Relaxed structures from a DFT study of SiCl adsorbed on Si-terminated Mo3Si(110)

They can include metastable forms and reference structures, such as a clean host or a free molecule. Learned potentials proposed many of the starting structures, and made any amorphous part.

A slab (ClMo48Si25), relaxed in rev-vdW-DF2 with the first 32 atoms held:
74
Lattice="11.9807 0 0 -3.9936 11.2955 0 0 0 22.5" pbc="T T F"
Si 5.99 0 6
Si 9.984 1.412 6
Si 1.997 2.824 6
Si 5.99 4.236 6
Si -1.997 5.648 6
Si 1.997 7.06 6
Si 5.99 8.472 6
Si -1.997 9.884 6
Mo 0.499 0.706 6.865
Mo 3.494 0.706 6.865
Mo -0.499 3.53 6.865
Mo 8.486 3.53 6.865
Mo 4.493 6.354 6.865
Mo 7.488 6.354 6.865
Mo 0.499 9.178 6.865
Mo 3.494 9.178 6.865
Mo 7.987 0.706 7.729
Mo 5.99 2.118 7.729
Mo 3.994 3.53 7.729
Mo 1.997 4.942 7.729
Mo 0 6.354 7.729
Mo -1.997 7.766 7.729
Mo 7.987 9.178 7.729
Mo 5.99 10.589 7.729
Mo 1.498 2.118 8.594
Mo 10.483 2.118 8.594
Mo 6.489 4.942 8.594
Mo 9.485 4.942 8.594
Mo 2.496 7.766 8.594
Mo 5.491 7.766 8.594
Mo -1.498 10.589 8.594
Mo 1.498 10.589 8.594
Si 0.007 0.018 9.437
Si 3.98 1.403 9.44
Si -0.002 4.223 9.431
Si 4.008 5.661 9.437
Si 7.975 7.054 9.431
Si 0.004 8.478 9.43
Si 3.989 9.868 9.44
Si 8.003 2.846 9.455
Mo 9.413 0.637 10.333
Mo 6.528 0.76 10.272
Mo 5.45 3.439 10.333
Mo 2.56 3.617 10.316
Mo 1.453 6.266 10.317
Mo -1.44 6.435 10.346
Mo -2.563 9.107 10.317
Mo 6.55 9.267 10.316
Mo 10.018 3.544 11.146
Mo 7.989 4.979 11.146
Mo 2.004 0.706 11.166
Mo 0.016 2.117 11.162
Mo 5.983 6.369 11.162
Mo 3.991 7.772 11.166
Mo 1.987 9.166 11.158
Mo -0.008 10.577 11.158
Mo 4.444 2.035 12.089
Mo 7.538 2.189 12.082
Mo 0.482 4.887 12.099
Mo 3.541 5.009 12.114
Mo 8.439 7.733 12.099
Mo -0.428 7.867 12.091
Mo 4.43 10.515 12.089
Mo 7.535 10.656 12.114
Si 6.028 0.054 12.667
Si 9.941 1.34 12.712
Si 2.054 2.89 12.693
Si 5.936 4.173 12.712
Si -1.921 5.756 12.733
Si 1.958 6.996 12.698
Si 6.033 8.548 12.692
Si -2.045 9.826 12.698
Si 8.676 3.808 13.47
Cl 8.888 4.15 15.524

A slab (ClMo48Si25), relaxed in rev-vdW-DF2 with the first 32 atoms held:
74
Lattice="11.9807 0 0 -3.9936 11.2955 0 0 0 22.5" pbc="T T F"
Si 5.99 0 6
Si 9.984 1.412 6
Si 1.997 2.824 6
Si 5.99 4.236 6
Si -1.997 5.648 6
Si 1.997 7.06 6
Si 5.99 8.472 6
Si -1.997 9.884 6
Mo 0.499 0.706 6.865
Mo 3.494 0.706 6.865
Mo -0.499 3.53 6.865
Mo 8.486 3.53 6.865
Mo 4.493 6.354 6.865
Mo 7.488 6.354 6.865
Mo 0.499 9.178 6.865
Mo 3.494 9.178 6.865
Mo 7.987 0.706 7.729
Mo 5.99 2.118 7.729
Mo 3.994 3.53 7.729
Mo 1.997 4.942 7.729
Mo 0 6.354 7.729
Mo -1.997 7.766 7.729
Mo 7.987 9.178 7.729
Mo 5.99 10.589 7.729
Mo 1.498 2.118 8.594
Mo 10.483 2.118 8.594
Mo 6.489 4.942 8.594
Mo 9.485 4.942 8.594
Mo 2.496 7.766 8.594
Mo 5.491 7.766 8.594
Mo -1.498 10.589 8.594
Mo 1.498 10.589 8.594
Si 0.005 0.015 9.437
Si 3.993 1.402 9.425
Si 7.988 2.834 9.425
Si -0.005 4.221 9.437
Si 4.005 5.656 9.439
Si 7.977 7.048 9.433
Si 0.01 8.484 9.433
Si 3.982 9.875 9.439
Mo 9.415 0.631 10.323
Mo 6.545 0.788 10.335
Mo 5.436 3.448 10.335
Mo 2.565 3.605 10.323
Mo 1.44 6.265 10.317
Mo -1.433 6.441 10.317
Mo -2.56 9.09 10.317
Mo 6.547 9.266 10.317
Mo 7.991 4.944 11.144
Mo -0.004 10.587 11.144
Mo 1.986 0.698 11.161
Mo 0 2.118 11.159
Mo 9.995 3.538 11.161
Mo 5.997 6.368 11.152
Mo 3.994 7.766 11.161
Mo 1.99 9.163 11.152
Mo 4.383 1.97 12.131
Mo 7.598 2.266 12.131
Mo 0.461 4.872 12.109
Mo 3.539 5.02 12.104
Mo 8.445 7.704 12.11
Mo -0.458 7.828 12.11
Mo 4.448 10.511 12.104
Mo 7.526 10.659 12.109
Si 6.041 0.013 12.705
Si 9.946 1.351 12.709
Si 2.035 2.884 12.709
Si 5.94 4.223 12.705
Si -1.95 5.714 12.684
Si 1.948 6.992 12.689
Si 6.039 8.539 12.689
Si -2.043 9.817 12.684
Si 5.99 2.118 14.033
Cl 5.99 2.118 16.101
